Relaxed structures: P-3m1 TiS2(0001) on F-43m BAs(111)B

4 cells of TiS2(0001) on 4 of BAs(111)B, with [1-210] along [10-1]; the film is strained by −0.9% and −0.9% in the plane and +1.3% along its normal. The learned potential PET-MAD placed the film on the substrate, for up to three pairs of terminations. DFT then relaxed up to 6 Å on each side of the interface, with the rest of the substrate held and the rest of the film rigid, and the same atoms of each slab alone.

The strained slab of P-3m1 TiS2(0001) alone (32 S and 16 Ti atoms), relaxed in r2SCAN+rVV10:
48
Lattice="6.7606 0 0 -3.3803 5.8548 0 0 0 33.6" pbc="T T F"
S 1.692 0.952 6.711
S 5.072 0.953 6.713
S 0.001 3.881 6.711
S 3.382 3.88 6.711
Ti 1.694 2.902 8.136
Ti 5.073 2.9 8.137
Ti 0.002 5.827 8.137
Ti 3.383 5.83 8.137
S 0.002 1.929 9.553
S 3.382 1.929 9.553
S -1.688 4.857 9.555
S 1.692 4.856 9.553
S 1.694 0.962 12.48
S 5.074 0.962 12.48
S 0.003 3.889 12.48
S 3.384 3.889 12.48
Ti 1.693 2.913 13.902
Ti 5.074 2.913 13.902
Ti 0.003 5.841 13.902
Ti 3.383 5.841 13.902
S 0.003 1.938 15.323
S 3.384 1.938 15.323
S -1.687 4.865 15.323
S 1.693 4.865 15.323
S 1.694 0.962 18.277
S 5.074 0.962 18.277
S 0.003 3.889 18.277
S 3.384 3.889 18.277
Ti 1.693 2.913 19.698
Ti 5.074 2.913 19.698
Ti 0.003 5.841 19.698
Ti 3.383 5.841 19.698
S 0.003 1.938 21.12
S 3.384 1.938 21.12
S -1.687 4.865 21.12
S 1.693 4.865 21.12
S 1.7 0.958 24.047
S 5.08 0.958 24.047
S 0.009 3.885 24.047
S 3.39 3.885 24.047
Ti -1.676 2.903 25.464
Ti 1.704 2.903 25.464
Ti -3.366 5.83 25.464
Ti 0.014 5.83 25.464
S 0.01 1.933 26.889
S 3.39 1.933 26.889
S -1.68 4.86 26.889
S 1.7 4.86 26.889

The interface (32 As, 32 B, 32 S and 16 Ti atoms), relaxed in r2SCAN+rVV10:
112
Lattice="6.7606 0 0 -3.3803 5.8548 0 0 0 60.48" pbc="T T F"
As -1.663 2.957 7.877
B -0.207 2.083 9.376
B 3.592 2.073 9.365
B -1.673 4.651 9.428
B 1.708 4.896 9.66
As 0.042 0.033 9.889
As 3.377 0.029 9.888
As 1.701 2.927 9.889
As 5.051 2.939 10.522
B 0.003 0.014 12.093
B 3.379 0.015 12.092
B 1.688 2.916 12.11
B 5.073 2.915 12.441
As 1.693 0.97 12.811
As 5.07 0.942 12.872
As 0.022 3.932 12.869
As 3.355 3.919 12.864
B 1.69 0.976 14.926
B 5.07 0.976 14.926
B 0 3.903 14.926
B 3.38 3.903 14.926
As 0 1.952 15.616
As 3.38 1.952 15.616
As -1.69 4.879 15.616
As 1.69 4.879 15.616
B 0 1.952 17.686
B 3.38 1.952 17.686
B -1.69 4.879 17.686
B 1.69 4.879 17.686
As 0 0 18.376
As 3.38 0 18.376
As -1.69 2.927 18.376
As 1.69 2.927 18.376
B 0 0 20.446
B 3.38 0 20.446
B -1.69 2.927 20.446
B 1.69 2.927 20.446
As 1.69 0.976 21.136
As 5.07 0.976 21.136
As 0 3.903 21.136
As 3.38 3.903 21.136
B 1.69 0.976 23.206
B 5.07 0.976 23.206
B 0 3.903 23.206
B 3.38 3.903 23.206
As 0 1.952 23.896
As 3.38 1.952 23.896
As -1.69 4.879 23.896
As 1.69 4.879 23.896
B 3.38 1.952 25.846
B -0.001 1.941 26.016
B -1.698 4.883 26.015
B 1.7 4.885 26.016
As 3.38 0.053 26.65
As 1.734 2.902 26.648
As 5.025 2.901 26.65
As -3.379 5.854 26.734
B 3.377 0.924 28.524
B 2.484 2.47 28.527
B 4.269 2.469 28.525
B -3.373 5.851 28.804
As 1.656 0.964 29.778
As 5.1 0.96 29.781
As 3.374 3.939 29.778
S -0.002 1.966 32.491
S 3.379 1.96 32.509
S -1.689 4.885 32.489
S 1.683 4.884 32.491
Ti -0.002 0.009 33.923
Ti 3.38 0.009 33.919
Ti -1.694 2.935 33.919
Ti 1.686 2.937 33.924
S 1.685 0.98 35.331
S 5.073 0.982 35.332
S 0 3.911 35.342
S 3.38 3.916 35.331
S 0.006 1.958 38.239
S 3.386 1.958 38.239
S -1.684 4.886 38.239
S 1.696 4.886 38.239
Ti 0.006 0.007 39.66
Ti 3.386 0.007 39.66
Ti -1.684 2.934 39.66
Ti 1.696 2.934 39.66
S 1.696 0.982 41.082
S 5.076 0.982 41.082
S 0.006 3.91 41.082
S 3.386 3.91 41.082
S 0.006 1.958 44.035
S 3.386 1.958 44.035
S -1.684 4.886 44.035
S 1.696 4.886 44.035
Ti 0.006 0.007 45.456
Ti 3.386 0.007 45.456
Ti -1.684 2.934 45.456
Ti 1.696 2.934 45.456
S 1.696 0.982 46.878
S 5.076 0.982 46.878
S 0.006 3.91 46.878
S 3.386 3.91 46.878
S 0.005 1.951 49.805
S 3.385 1.951 49.805
S -1.685 4.878 49.805
S 1.695 4.878 49.805
Ti 1.692 2.919 51.222
Ti 5.073 2.919 51.222
Ti 0.002 5.847 51.222
Ti 3.382 5.847 51.222
S 1.695 0.974 52.647
S 5.075 0.974 52.647
S 0.005 3.902 52.647
S 3.385 3.902 52.647
